Relaxed crystal structures

FeHfF6 (Immm), relaxed in r2SCAN+U:
{"group": "Immm", "cell": {"a": 5.663, "b": 5.811, "c": 8.168}, "sites": [["Fe", "2a", 0, 0, 0], ["Hf", "2c", 0.5, 0.5, 0], ["F", "4i", 0, 0, 0.2558], ["F", "8n", 0.2501, 0.2562, 0]]}

LiFeF4 (I41md), relaxed in PBE0:
{"group": "I4_1md", "cell": {"a": 6.559, "c": 6.075}, "sites": [["Fe", "4a", 0, 0, 0], ["Li", "4a", 0, 0, 0.4756], ["F", "8b", 0, 0.3028, 0.0021], ["F", "8b", 0, 0.3005, 0.4697]]}

FeClF2 (P42/mnm), relaxed in r2SCAN+U:
{"group": "P4_2/mnm", "cell": {"a": 4.899, "c": 10.099}, "sites": [["Fe", "4e", 0, 0, 0.3213], ["Cl", "4f", 0.2754, 0.2754, 0], ["F", "8j", 0.279, 0.279, 0.2997]]}

Fe2ClF5 (I41md), relaxed in r2SCAN+U:
{"group": "I4_1md", "cell": {"a": 7.783, "c": 9.905}, "sites": [["Fe", "8b", 0, 0.2641, 0.125], ["Cl", "4a", 0, 0, 0.2479], ["F", "4a", 0, 0, 0.8052], ["F", "16c", 0.167, 0.1823, -0.003]]}
